Relaxed point defects in HgIn2P4S12 (P2)

Each is one defect in a periodic cell, named by the atoms that it adds and removes. Nearby atoms may have rearranged, and its site needn't be the most stable one. Unless it was free, the lattice is the bulk crystal's, which may come from another functional.

One interstitial P atom (Hg3In6P13S36, charge +4, atomic moments summing to 0.6 μB), loosely relaxed in r2SCAN+rVV10:
58
Lattice="8.1387 0 -6.5361 0 10.6426 0 10.2749 0 6.6469" pbc="T T T"
Hg 8.085 7.139 -6.288
P 8.213 0.049 -5.408
S 9.239 1.753 -4.901
S 9.308 5.227 -4.851
S 6.308 0.12 -4.816
S 9.279 9.037 -4.82
S 4.937 4.985 -1.861
S 14.556 3.745 -1.779
S 5.098 8.995 -1.792
S 11.345 1.692 -1.662
S 14.668 7.188 -1.718
S 8.118 10.613 -1.675
S 2.055 0.019 -1.634
S 14.259 0.033 -1.647
S 5.334 1.746 -1.608
S 11.214 5.169 -1.585
S 8.443 6.996 -1.596
S 11.26 9.006 -1.573
P 3.077 5.26 -1.19
P 6.179 10.626 -1.156
P 12.341 0.059 -1.054
P 15.442 5.415 -1.089
S 8.248 3.555 -0.928
P 9.377 5.378 -0.832
Hg 6.047 6.813 -0.532
In 12.649 3.314 -0.165
In 3.294 1.892 -0.058
Hg 12.533 7.234 -0.127
In 3.079 8.757 -0.098
In 18.25 3.479 0.147
In 9.25 9.191 0.127
In 15.415 9.21 0.114
P 3.115 5.249 1.053
P 6.128 10.468 1.057
P 12.305 0.114 1.191
P 8.12 3.318 1.167
P 15.34 5.378 1.151
P 9.421 5.637 1.39
S 13.315 5.308 1.528
S 4.175 3.644 1.633
S 4.112 6.961 1.558
S 7.106 8.801 1.61
S 4.173 10.552 1.606
S 13.305 1.773 1.74
S 10.366 0.16 1.768
S 16.258 3.709 1.773
S 7.416 5.296 1.83
S 16.113 7.147 1.821
S 13.355 9.102 1.774
S 7.176 1.611 1.873
S 10.181 3.773 1.909
S 10.26 7.302 1.957
S 12.41 6.97 4.885
S 9.325 1.708 4.978
S 12.271 3.578 4.99
S 9.297 5.373 5.04
S 9.365 9.034 4.997
P 10.338 0.084 5.544

One interstitial S atom (Hg3In6P12S37, charge +2), loosely relaxed in r2SCAN+rVV10:
58
Lattice="8.1387 0 -6.5361 0 10.6426 0 10.2749 0 6.6469" pbc="T T T"
Hg 8.173 7.149 -6.475
P 8.085 0.098 -5.425
S 6.188 3.592 -4.9
S 9.075 1.729 -4.849
S 9.236 5.277 -4.821
S 5.983 7.04 -4.799
S 9.103 9.084 -4.819
S 10.748 5.023 -1.993
S 7.997 0.186 -1.709
S 11.19 1.5 -1.708
S 4.981 1.692 -1.663
S 2.11 3.742 -1.681
S 7.851 3.766 -1.725
S 8.09 7.225 -1.71
S 5.054 9.042 -1.662
S 14.454 3.614 -1.61
S 2.147 7.175 -1.64
S 4.993 5.37 -1.547
S 14.298 6.918 -1.479
S 14.207 10.618 -1.498
S 11.389 8.754 -1.409
P 8.836 5.42 -1.234
P 6.067 0.091 -1.12
P 3.03 5.424 -1.066
P 15.361 5.277 -0.952
P 12.158 10.621 -1.046
S 11.704 4.669 -0.159
In 0.165 3.477 -0.051
In 9.194 9.221 -0.133
In 5.945 3.379 0.016
In 15.268 8.792 0.037
In 3.039 9.2 -0.003
In 15.092 1.877 0.18
Hg 6.014 7.181 0.23
P 9.053 5.411 1.012
P 6.076 0.078 1.121
S 10.377 3.773 1.113
Hg 12.263 7.069 1.146
P 12.203 0.059 1.191
P 3.062 5.387 1.168
P 15.381 5.284 1.299
S 7.044 1.737 1.688
S 13.08 1.792 1.744
S 7.2 9.079 1.655
S 16.367 10.634 1.723
S 4.17 0.011 1.756
S 4.037 3.743 1.753
S 7.234 5.104 1.762
S 9.781 7.146 1.754
S 3.829 7.179 1.77
S 10.302 10.578 1.803
S 13.415 9.143 1.912
S 13.594 5.031 2.131
S 9.205 9.015 4.944
S 12.13 0.139 4.951
S 9.187 1.734 5.016
S 9.192 5.326 5.036
P 10.223 0.04 5.529

One interstitial S atom (Hg3In6P12S37, charge +4), loosely relaxed in r2SCAN+rVV10:
58
Lattice="8.1387 0 -6.5361 0 10.6426 0 10.2749 0 6.6469" pbc="T T T"
P 8.067 0.124 -5.403
S 6.141 3.685 -4.871
S 9.053 1.742 -4.793
S 9.235 5.304 -4.836
S 9.033 9.069 -4.837
S 8.436 7.095 -1.81
S 7.997 0.021 -1.738
S 5.063 1.738 -1.673
S 8.023 3.655 -1.7
S 2.119 3.765 -1.686
S 2.177 7.181 -1.657
S 4.994 9.084 -1.701
S 11.229 9.205 -1.701
S 14.331 3.704 -1.583
S 11.079 5.023 -1.566
S 5.042 5.345 -1.56
S 14.171 0.157 -1.494
S 14.235 7.056 -1.463
S 11.049 1.804 -1.432
P 9.007 5.28 -1.187
P 6.073 0.088 -1.137
P 3.053 5.431 -1.058
P 12.218 0.106 -0.916
P 15.304 5.359 -0.947
S 11.637 3.426 -0.143
In 9.143 9.126 -0.056
In 0.228 3.518 0
Hg 0.027 7.153 -0.022
Hg 5.972 7.22 0.023
In 3.006 9.18 0.025
In 5.995 3.376 0.075
In 15.188 1.981 0.212
In 15.306 8.887 0.15
Hg 12.333 6.873 0.421
P 9.117 5.365 1.021
P 6.075 0.058 1.105
P 3.077 5.399 1.181
P 12.167 0.032 1.293
P 15.305 5.346 1.293
S 10.187 3.583 1.443
S 10.063 7.068 1.629
S 7.126 8.979 1.623
S 4.163 0.065 1.722
S 7.101 1.677 1.691
S 16.333 0.071 1.757
S 13.026 1.829 1.759
S 4.043 3.747 1.767
S 7.279 5.215 1.762
S 3.842 7.184 1.783
S 13.291 9.068 1.844
S 10.244 10.616 1.8
S 13.435 5.087 1.945
S 16.216 7.068 1.873
S 12.1 0.15 4.971
S 9.099 5.379 4.982
S 9.117 9.103 4.954
S 9.2 1.834 5.055
P 10.196 0.097 5.548

One interstitial S atom (Hg3In6P12S37, charge -2), loosely relaxed in r2SCAN+rVV10:
58
Lattice="8.1387 0 -6.5361 0 10.6426 0 10.2749 0 6.6469" pbc="T T T"
P 8.158 0.035 -5.404
S 6.61 7.135 -5.28
S 9.227 5.272 -5.001
S 6.213 0.131 -4.879
S 9.206 1.657 -4.866
S 6.247 3.672 -4.922
S 9.109 8.992 -4.825
S 10.914 4.935 -2.035
S 8.003 3.712 -1.705
S 2.345 7.079 -1.725
S 8.413 7.143 -1.656
S 5.16 1.621 -1.57
S 11.364 1.673 -1.594
S 5.046 5.117 -1.596
S 14.642 7.082 -1.613
S 11.121 9.085 -1.592
S 5.13 8.933 -1.496
S 14.236 10.528 -1.548
S 14.155 3.685 -1.358
S 8.084 10.606 -1.443
P 9.13 5.281 -1.17
P 3.1 5.241 -1.115
P 12.324 0.019 -0.986
P 15.319 5.235 -0.952
P 6.144 0.001 -0.939
Hg 12.235 6.935 -0.841
In 0.099 3.377 0.011
In 6.155 3.372 0.137
Hg 6.221 7.038 0.082
In 3.026 9.003 0.155
In 11.975 3.303 0.284
In 9.175 8.967 0.267
In 15.355 9.007 0.27
P 3.047 5.255 1.112
P 9.408 5.313 1.104
P 12.3 0.007 1.248
P 15.703 5.438 1.247
S 11.623 5.577 1.151
P 6.015 0.03 1.293
S 7.168 5.209 1.532
S 9.683 3.359 1.647
S 3.983 3.586 1.668
S 3.89 7.019 1.722
S 4.064 0.047 1.77
S 10.359 0.063 1.78
S 13.295 1.677 1.785
S 13.242 8.924 1.768
S 7.028 1.656 1.854
S 7.045 9.031 1.885
S 9.425 7.177 2.088
S 14.093 5.838 2.222
S 9.023 4.938 4.742
S 9.418 1.707 4.944
S 12.297 3.689 4.88
S 9.145 9.143 4.888
S 12.263 10.534 4.996
P 10.333 0.033 5.536
Hg 10.279 6.942 5.78

One interstitial S atom (Hg3In6P12S37, charge -4), loosely relaxed in r2SCAN+rVV10:
58
Lattice="8.1387 0 -6.5361 0 10.6426 0 10.2749 0 6.6469" pbc="T T T"
In 8.154 3.373 -6.428
P 8.204 0.002 -5.421
S 6.587 7.206 -5.232
S 6.267 0.076 -4.903
S 9.225 5.259 -4.943
S 9.187 8.974 -4.852
S 9.214 1.64 -4.848
S 6.217 3.762 -4.769
S 11.681 9.259 -2.139
S 10.912 5.08 -1.907
S 8.082 6.791 -1.885
S 5.168 1.54 -1.669
S 11.463 1.791 -1.696
S 2.333 7.025 -1.711
S 8.179 3.424 -1.574
S 5.004 5.062 -1.61
S 5.139 8.855 -1.581
S 8.109 10.461 -1.573
S 14.494 7.091 -1.477
S 14.486 0.259 -1.431
S 14.148 3.763 -1.297
P 12.496 0.155 -1.14
P 3.078 5.173 -1.105
P 9.056 5.188 -1.132
P 6.206 10.558 -1.072
P 15.285 5.316 -0.853
Hg 11.676 7.39 -0.411
In 6.147 3.278 0.032
Hg 6.377 7.014 0.124
In 3.088 8.96 0.078
In 15.329 9.034 0.142
In 11.906 3.437 0.225
In 9.336 8.766 0.331
P 12.325 0.147 1.133
P 3.037 5.218 1.116
P 6.042 10.614 1.16
P 9.301 5.263 1.262
P 15.672 5.52 1.332
S 11.521 5.623 1.327
S 4.076 0.147 1.526
S 7.043 5.048 1.572
S 10.418 0.212 1.694
S 13.319 1.809 1.704
S 9.682 3.298 1.709
S 3.954 3.549 1.67
S 3.902 6.983 1.686
S 13.28 9.075 1.727
S 7.064 1.574 1.751
S 6.979 8.973 1.877
S 14.045 5.946 2.261
S 9.178 6.916 2.468
S 9.21 9.12 4.847
S 12.225 3.652 4.918
S 9.008 4.898 4.906
S 12.287 10.529 4.947
S 9.45 1.694 4.959
P 10.373 0.016 5.516
Hg 10.283 6.928 5.858

One interstitial S atom (Hg3In6P12S37, charge +3, atomic moments summing to 0.6 μB), loosely relaxed in r2SCAN+rVV10:
58
Lattice="8.1387 0 -6.5361 0 10.6426 0 10.2749 0 6.6469" pbc="T T T"
P 8.065 0.115 -5.421
S 6.144 3.666 -4.889
S 9.035 1.749 -4.821
S 9.209 5.307 -4.836
S 9.057 9.083 -4.832
S 11.206 1.656 -1.828
S 8.438 7.075 -1.766
S 8.02 0.055 -1.709
S 5.067 1.721 -1.656
S 2.114 3.751 -1.684
S 2.182 7.179 -1.672
S 7.995 3.658 -1.616
S 14.371 3.687 -1.621
S 5.02 5.34 -1.575
S 11.305 9.016 -1.626
S 5.058 9.053 -1.642
S 14.235 0.072 -1.538
S 11.058 4.926 -1.453
S 14.262 7.01 -1.5
P 6.099 0.098 -1.096
P 8.971 5.28 -1.067
P 3.048 5.426 -1.072
P 12.248 0.045 -1.035
P 15.325 5.331 -0.979
S 11.349 3.269 -0.282
In 0.191 3.529 -0.027
Hg 0.037 7.159 -0.014
In 9.166 9.148 -0.041
In 3.022 9.181 0.021
In 5.959 3.416 0.089
Hg 6.023 7.228 0.105
In 15.294 8.844 0.101
In 15.161 1.968 0.162
Hg 12.296 6.869 0.523
P 6.091 0.114 1.147
P 12.213 0.074 1.204
P 3.044 5.414 1.169
P 9.052 5.424 1.172
P 15.312 5.329 1.263
S 16.337 0.045 1.72
S 4.16 0.089 1.722
S 10.281 0.111 1.694
S 7.08 1.762 1.719
S 9.969 7.2 1.655
S 7.155 9.086 1.698
S 13.16 1.755 1.779
S 4.001 3.765 1.773
S 10.152 3.875 1.823
S 7.121 5.372 1.753
S 16.22 7.057 1.85
S 3.812 7.198 1.777
S 13.269 9.049 1.783
S 13.445 5.05 1.897
S 9.166 9.072 4.936
S 12.127 0.142 4.962
S 9.211 1.798 5.023
S 9.142 5.367 4.986
P 10.219 0.077 5.532

One interstitial S atom (Hg3In6P12S37, charge -1, atomic moments summing to 0.6 μB), loosely relaxed in r2SCAN+rVV10:
58
Lattice="8.1387 0 -6.5361 0 10.6426 0 10.2749 0 6.6469" pbc="T T T"
In 8.17 3.415 -6.458
P 8.145 0.06 -5.422
S 6.199 0.172 -4.911
S 9.192 1.679 -4.875
S 6.128 3.765 -4.889
S 9.208 5.267 -4.896
S 9.112 9.031 -4.82
S 10.887 5.059 -1.776
S 11.223 1.546 -1.68
S 2.384 7.07 -1.671
S 5.103 1.585 -1.574
S 7.96 3.613 -1.625
S 8.218 7.049 -1.648
S 14.593 7.149 -1.622
S 5.065 8.935 -1.554
S 11.201 8.902 -1.573
S 8.045 10.59 -1.559
S 14.195 10.569 -1.578
S 14.176 3.716 -1.54
S 5.015 5.038 -1.511
P 8.998 5.234 -1.099
P 3.059 5.202 -1.038
P 15.227 5.313 -0.992
P 6.118 10.605 -0.999
P 12.276 10.608 -1.033
Hg 12.227 7.009 -0.22
In 12.004 3.326 0.005
Hg 6.075 7.021 0.08
In 9.127 8.946 0.113
In 6.041 3.271 0.176
In 2.999 9.037 0.156
In 15.39 9.045 0.214
P 12.242 0.018 1.195
P 3.012 5.24 1.188
P 9.018 5.231 1.151
P 15.781 5.585 1.207
S 17.075 7.181 1.175
P 6.067 10.61 1.242
S 12.594 5.262 1.452
S 13.165 1.715 1.7
S 9.843 3.489 1.654
S 7.052 5.175 1.716
S 10.304 10.581 1.733
S 7.092 1.592 1.805
S 3.968 3.582 1.778
S 3.879 7.014 1.751
S 9.778 7.004 1.795
S 7.094 8.946 1.809
S 13.296 9.004 1.768
S 4.137 10.641 1.789
S 14.466 6.381 2.461
S 8.969 4.932 4.767
S 9.109 9.225 4.793
S 9.42 1.755 4.948
S 12.241 3.682 4.941
S 12.257 10.536 4.963
Hg 10.227 7.003 5.379
P 10.336 0.071 5.509

One interstitial S atom (Hg3In6P12S37, charge -3, atomic moments summing to 0.7 μB), loosely relaxed in r2SCAN+rVV10:
58
Lattice="8.1387 0 -6.5361 0 10.6426 0 10.2749 0 6.6469" pbc="T T T"
In 8.197 3.391 -6.476
P 8.167 0.028 -5.411
S 6.648 7.167 -5.325
S 9.22 5.274 -4.969
S 6.223 0.137 -4.899
S 9.196 1.658 -4.86
S 6.207 3.726 -4.867
S 9.119 8.991 -4.823
S 10.931 4.947 -1.946
S 11.284 9.128 -1.771
S 11.402 1.689 -1.676
S 8.347 7.001 -1.741
S 2.35 7.066 -1.707
S 5.088 1.574 -1.57
S 8.054 3.576 -1.639
S 5.027 5.087 -1.588
S 14.587 7.105 -1.582
S 14.327 10.64 -1.551
S 5.115 8.891 -1.512
S 8.044 10.578 -1.529
S 14.136 3.725 -1.355
P 12.387 0.054 -1.054
P 3.091 5.215 -1.101
P 9.11 5.214 -1.138
P 6.141 10.609 -0.984
P 15.281 5.277 -0.928
Hg 12.141 7.116 -0.561
In 6.124 3.303 0.105
Hg 6.33 7.033 0.073
In 11.915 3.35 0.209
In 3.049 8.974 0.16
In 15.38 9.036 0.206
In 9.253 8.929 0.294
P 3.037 5.239 1.126
P 12.344 0.103 1.196
P 9.341 5.269 1.177
S 11.586 5.577 1.242
P 15.696 5.502 1.265
P 6.008 10.623 1.254
S 7.104 5.114 1.537
S 4.052 0.074 1.715
S 13.372 1.768 1.678
S 9.699 3.307 1.674
S 3.948 3.556 1.67
S 3.904 6.99 1.725
S 13.295 9.019 1.743
S 10.444 0.176 1.787
S 7.037 1.597 1.816
S 6.981 8.976 1.896
S 14.12 5.989 2.257
S 9.295 7.027 2.261
S 8.991 4.908 4.798
S 9.174 9.158 4.838
S 12.256 3.688 4.893
S 9.439 1.712 4.957
S 12.285 10.523 4.989
P 10.362 0.034 5.526
Hg 10.264 6.937 5.698

Hg in place of one In atom (Hg4In5P12S36, charge +1, atomic moments summing to 1.4 μB), relaxed in r2SCAN+rVV10:
57
Lattice="8.1387 0 -6.5361 0 10.6426 0 10.2749 0 6.6469" pbc="T T T"
P 8.125 0.029 -5.446
S 9.116 1.674 -4.879
S 6.095 3.66 -4.874
S 9.206 9.024 -4.874
S 6.209 10.606 -4.854
S 9.277 5.201 -4.848
S 4.992 5.174 -1.674
S 2.181 6.973 -1.724
S 8.068 10.582 -1.657
S 11.282 1.628 -1.616
S 5.163 1.655 -1.632
S 8.178 3.645 -1.632
S 14.31 3.656 -1.611
S 11.125 5.207 -1.62
S 8.296 7.05 -1.601
S 14.467 7.057 -1.605
S 5.073 9.002 -1.615
S 11.265 8.952 -1.613
S 14.233 10.634 -1.585
P 6.154 0.014 -1.056
P 3.037 5.256 -1.108
P 9.17 5.278 -1.05
P 15.317 5.287 -1.039
P 12.298 10.636 -1.045
In 6.158 3.375 0.038
Hg 0.085 7.072 -0.03
Hg 3.071 9.403 0.022
In 12.26 3.36 0.052
In 18.377 3.381 0.092
Hg 12.286 7.041 0.099
Hg 6.082 7.054 0.053
In 9.217 9.023 0.056
In 15.342 9.027 0.09
P 3.098 5.261 1.124
P 6.178 0.038 1.193
P 12.262 0.007 1.192
P 9.228 5.279 1.178
P 15.381 5.294 1.188
S 7.212 1.678 1.704
S 13.26 1.66 1.738
S 4.072 3.593 1.678
S 7.265 5.209 1.738
S 3.967 6.978 1.728
S 10.071 7.053 1.744
S 16.254 7.062 1.743
S 7.179 8.985 1.742
S 10.326 10.63 1.732
S 10.243 3.655 1.755
S 13.423 5.211 1.757
S 13.312 8.986 1.777
S 4.293 0.11 1.86
S 12.126 0.116 4.823
S 9.139 5.219 4.939
S 9.248 8.977 4.945
S 9.191 1.668 4.969
S 12.319 3.591 4.99
P 10.243 0.041 5.487

Hg in place of one In atom (Hg4In5P12S36, charge +3), relaxed in r2SCAN+rVV10:
57
Lattice="8.1387 0 -6.5361 0 10.6426 0 10.2749 0 6.6469" pbc="T T T"
Hg 8.131 7.064 -6.521
P 8.13 0.035 -5.397
S 6.188 0.029 -4.865
S 9.124 1.685 -4.842
S 9.242 5.244 -4.848
S 9.109 9.007 -4.761
S 5.159 1.638 -1.677
S 8.17 3.651 -1.674
S 4.978 5.204 -1.675
S 2.155 7.036 -1.696
S 8.347 7.063 -1.652
S 5.172 8.975 -1.695
S 8.105 0.006 -1.613
S 11.292 1.589 -1.638
S 14.299 3.653 -1.616
S 11.139 5.177 -1.629
S 14.48 7.062 -1.613
S 11.272 8.932 -1.58
S 14.246 10.624 -1.595
P 6.165 0.01 -1.082
P 3.031 5.291 -1.101
P 9.178 5.278 -1.082
P 15.305 5.282 -1.036
P 12.32 10.619 -1.028
In 6.141 3.374 -0.005
Hg 6.179 7.06 -0.014
Hg 3.047 9.021 0.031
In 12.242 3.342 0.053
In 18.357 3.383 0.129
Hg 12.3 7.042 0.072
In 9.219 9.024 0.088
In 15.338 9.028 0.101
P 3.063 5.302 1.124
P 9.205 5.277 1.147
P 6.113 0.005 1.159
P 15.339 5.291 1.192
P 12.269 10.635 1.211
S 4.189 0.053 1.725
S 7.076 1.668 1.747
S 10.165 3.618 1.727
S 4.071 3.677 1.714
S 7.224 5.216 1.683
S 13.369 5.209 1.748
S 3.953 7.039 1.711
S 10.053 7.031 1.749
S 7.143 8.978 1.742
S 13.261 1.651 1.757
S 16.318 3.65 1.788
S 16.193 7.052 1.784
S 13.317 8.973 1.797
S 10.341 10.615 1.78
S 9.319 1.645 4.933
S 12.233 0.059 4.973
S 12.278 3.671 4.958
S 9.131 5.197 4.957
S 9.279 8.971 4.978
P 10.31 0.009 5.544

Hg in place of one In atom (Hg4In5P12S36, charge -1), loosely relaxed in r2SCAN+rVV10:
57
Lattice="8.1387 0 -6.5361 0 10.6426 0 10.2749 0 6.6469" pbc="T T T"
P 8.101 0.001 -5.433
S 9.082 1.667 -4.895
S 6.094 3.638 -4.893
S 9.248 5.169 -4.889
S 9.2 9.024 -4.857
S 6.177 10.604 -4.856
S 2.247 6.972 -1.765
S 5.185 1.635 -1.633
S 11.296 1.622 -1.61
S 2.087 3.551 -1.649
S 8.18 3.639 -1.617
S 14.315 3.653 -1.609
S 5.019 5.162 -1.629
S 11.128 5.192 -1.613
S 8.294 7.04 -1.611
S 14.459 7.046 -1.592
S 11.272 8.945 -1.62
S 5.111 8.986 -1.622
S 8.109 10.613 -1.649
S 14.24 10.607 -1.565
P 3.035 5.242 -1.115
P 9.161 5.282 -1.059
P 6.186 10.632 -1.069
P 15.329 5.281 -1.033
P 12.305 10.622 -1.045
Hg 0.271 7.14 -0.038
In 9.195 8.988 0.019
Hg 3.081 9.743 0.003
In 6.117 3.375 0.067
In 12.266 3.36 0.053
Hg 12.283 7.02 0.1
Hg 5.907 7.124 0.128
In 15.357 8.981 0.122
P 3.095 5.246 1.132
P 6.217 0.059 1.194
P 9.217 5.286 1.168
P 15.385 5.279 1.194
P 12.252 10.633 1.187
S 13.248 1.646 1.731
S 7.296 1.686 1.651
S 4.047 3.563 1.679
S 10.238 3.664 1.743
S 7.259 5.237 1.719
S 10.077 7.055 1.734
S 7.211 8.991 1.74
S 10.317 10.608 1.705
S 13.418 5.183 1.754
S 3.874 6.984 1.778
S 16.247 7.037 1.752
S 13.297 8.97 1.786
S 4.358 0.125 1.916
S 12.057 0.121 4.753
S 9.144 5.239 4.948
S 9.105 1.653 5.009
S 9.228 8.955 4.968
P 10.202 0.044 5.488
In 10.262 3.379 6.573

Hg in place of one In atom (Hg4In5P12S36, charge +2, atomic moments summing to 0.7 μB), relaxed in r2SCAN+rVV10:
57
Lattice="8.1387 0 -6.5361 0 10.6426 0 10.2749 0 6.6469" pbc="T T T"
P 8.136 0.055 -5.45
S 9.125 1.697 -4.884
S 6.105 3.659 -4.874
S 9.233 9.056 -4.878
S 9.283 5.233 -4.848
S 6.226 10.612 -4.841
S 4.984 5.176 -1.688
S 2.164 6.967 -1.736
S 8.052 10.564 -1.672
S 11.279 1.614 -1.625
S 5.152 1.659 -1.631
S 8.163 3.638 -1.623
S 14.305 3.647 -1.613
S 11.113 5.205 -1.632
S 8.276 7.044 -1.594
S 14.453 7.048 -1.601
S 11.263 8.944 -1.609
S 5.041 9.021 -1.584
S 14.236 10.624 -1.583
P 3.032 5.255 -1.113
P 6.147 0.028 -1.045
P 9.163 5.269 -1.049
P 15.312 5.28 -1.043
P 12.298 10.625 -1.043
In 6.141 3.387 0.041
In 12.253 3.358 0.048
Hg 0.086 7.055 -0.043
Hg 3.065 9.39 0.032
In 18.372 3.397 0.087
Hg 6.108 7.028 0.054
Hg 12.293 7.027 0.1
In 9.22 9.027 0.058
In 15.338 9.023 0.104
P 3.105 5.277 1.119
P 6.184 0.032 1.2
P 12.265 0.004 1.193
P 9.233 5.283 1.178
P 15.385 5.289 1.184
S 7.197 1.681 1.717
S 13.262 1.659 1.738
S 4.079 3.617 1.692
S 3.979 7.002 1.699
S 10.079 7.057 1.737
S 16.27 7.058 1.731
S 7.19 8.986 1.749
S 10.326 10.641 1.731
S 10.249 3.662 1.761
S 7.271 5.215 1.752
S 13.431 5.212 1.765
S 13.312 8.986 1.787
S 4.295 0.098 1.865
S 12.133 0.089 4.823
S 9.21 1.658 4.946
S 9.13 5.21 4.919
S 12.309 3.593 4.987
S 9.245 8.968 4.957
P 10.244 0.03 5.489

Hg in place of one P atom (Hg4In6P11S36, charge +1), loosely relaxed in r2SCAN+rVV10:
57
Lattice="8.1387 0 -6.5361 0 10.6426 0 10.2749 0 6.6469" pbc="T T T"
Hg 8.136 7.062 -6.428
P 8.217 0.005 -5.334
S 8.734 5.218 -4.933
S 9.067 1.758 -4.838
S 6.275 10.563 -4.813
S 9.398 9.092 -4.738
S 8.251 3.737 -1.775
S 5.083 5.231 -1.81
S 5.26 1.729 -1.737
P 3.127 5.206 -1.732
S 11.13 5.309 -1.657
S 8.121 10.596 -1.665
S 11.214 1.628 -1.559
S 14.217 3.682 -1.623
S 8.263 7.144 -1.59
S 14.5 7.101 -1.634
S 11.249 8.993 -1.563
S 5.138 9.061 -1.614
S 2.027 10.541 -1.625
S 14.218 0.058 -1.535
S 2.224 3.534 -1.407
P 6.2 0.082 -1.092
P 9.182 5.372 -1.101
P 12.284 0.029 -0.982
P 15.248 5.295 -1.046
In 2.981 8.686 -0.157
In 6.368 3.364 -0.095
In 12.219 3.365 0.035
Hg 6.188 7.149 0.096
Hg 12.268 7.186 0.069
In 15.327 9.048 0.12
In 9.164 9.095 0.137
In 17.979 3.351 0.296
P 6.336 0.3 1.137
P 9.2 5.33 1.143
P 15.187 5.315 1.187
P 12.24 0.032 1.26
S 4.053 7.093 1.44
S 7.65 1.738 1.461
Hg 2.978 4.706 1.49
S 13.19 5.28 1.643
S 4.324 0.876 1.676
S 10.216 3.713 1.727
S 7.233 5.209 1.669
S 13.186 1.708 1.801
S 15.925 3.553 1.796
S 16.024 7.046 1.834
S 9.959 7.118 1.763
S 13.33 9.037 1.827
S 4.689 2.927 1.921
S 7 9.191 1.877
S 10.321 10.595 1.85
S 12.429 6.904 4.624
S 9.364 1.563 4.977
S 9.058 5.096 4.975
S 9.358 8.855 5.118
P 10.383 10.6 5.613

Hg in place of one P atom (Hg4In6P11S36, charge +3), relaxed in r2SCAN+rVV10:
57
Lattice="8.1387 0 -6.5361 0 10.6426 0 10.2749 0 6.6469" pbc="T T T"
Hg 7.898 6.993 -5.762
P 8.134 10.637 -5.38
S 9.053 1.685 -4.841
S 9.286 9.018 -4.792
S 6.211 10.562 -4.823
S 8.859 4.903 -4.706
S 8.226 3.759 -1.699
S 5.186 9.078 -1.715
S 8.137 0.135 -1.64
S 14.213 0.115 -1.641
S 11.247 1.715 -1.607
S 14.306 3.703 -1.598
S 11.155 5.353 -1.591
S 8.305 7.164 -1.604
S 11.278 9.041 -1.623
S 4.95 5.044 -1.479
P 2.973 5.147 -1.528
S 14.448 7.098 -1.543
S 5.137 1.716 -1.434
P 12.292 0.09 -1.045
P 9.214 5.4 -1.039
P 6.274 10.608 -1.004
P 15.277 5.326 -0.938
Hg 6.206 7.045 -0.116
In 3.016 8.894 -0.134
In 15.35 9.125 -0.008
In 12.294 3.364 0.059
In 9.317 9.106 0.068
In 18.072 3.319 0.173
In 6.737 3.375 0.225
Hg 12.32 7.167 0.189
S 4.196 2.104 0.485
P 12.274 0.067 1.203
P 9.248 5.355 1.212
P 6.411 0.084 1.254
P 15.187 5.267 1.301
S 4.291 0.377 1.568
S 4.4 7.63 1.573
S 10.175 3.674 1.719
S 13.363 9.059 1.748
S 10.355 0.005 1.795
S 13.255 1.706 1.782
S 13.203 5.191 1.771
S 7.26 5.307 1.778
Hg 2.812 5.908 1.78
S 10.039 7.127 1.804
S 7.453 1.666 1.855
S 16.097 3.581 1.877
S 7.268 9.055 1.859
S 15.868 7.072 1.989
S 9.283 1.556 4.956
S 12.278 3.487 4.985
S 12.335 6.883 4.965
S 12.253 10.59 4.986
S 9.377 8.824 5.102
S 9.124 5.301 5.16
P 10.304 10.575 5.568

Hg in place of one P atom (Hg4In6P11S36, charge -1), relaxed in r2SCAN+rVV10:
57
Lattice="8.1387 0 -6.5361 0 10.6426 0 10.2749 0 6.6469" pbc="T T T"
P 8.166 10.637 -5.321
S 9.124 1.683 -4.816
S 8.594 5.233 -4.815
S 6.214 10.605 -4.842
S 9.206 9.014 -4.677
Hg 10.788 6.065 -4.363
S 5.099 5.083 -1.887
S 5.272 1.628 -1.799
S 8.316 3.618 -1.691
S 14.198 3.669 -1.681
S 11.275 1.593 -1.554
S 11.155 5.239 -1.585
S 8.288 7.06 -1.601
S 14.467 7.07 -1.614
S 5.109 9.006 -1.551
S 8.149 10.586 -1.641
S 11.27 8.933 -1.517
S 2.044 10.396 -1.55
S 14.241 10.616 -1.527
P 6.218 0.016 -1.091
P 9.18 5.302 -1.078
P 15.257 5.267 -1.074
S 2.549 6.815 -1.136
P 12.312 10.615 -0.972
P 3.279 4.864 -0.935
In 6.216 3.372 -0.161
Hg 0.115 6.976 -0.083
In 0.005 3.365 0.001
Hg 5.926 6.909 -0.047
In 12.285 3.316 0.079
In 9.154 9.029 0.116
In 15.361 8.97 0.14
Hg 12.312 7.101 0.197
In 3.242 9.16 0.408
S 3.839 3.947 0.847
P 6.211 0.194 1.149
P 9.203 5.28 1.148
P 15.259 5.242 1.158
P 12.252 10.634 1.27
S 7.269 1.839 1.582
S 16.123 3.511 1.625
S 7.24 5.215 1.643
S 4.289 0.482 1.673
S 10.205 3.645 1.701
S 13.276 5.165 1.706
S 13.237 1.649 1.807
S 16.006 7.011 1.809
S 10.017 7.058 1.756
S 7.195 9.182 1.805
S 10.33 10.585 1.825
S 13.337 9 1.859
S 4.472 7.588 1.977
S 12.203 3.655 4.833
S 9.05 5.089 4.884
S 9.391 1.52 4.98
S 9.329 8.851 5.097
P 10.397 10.556 5.629
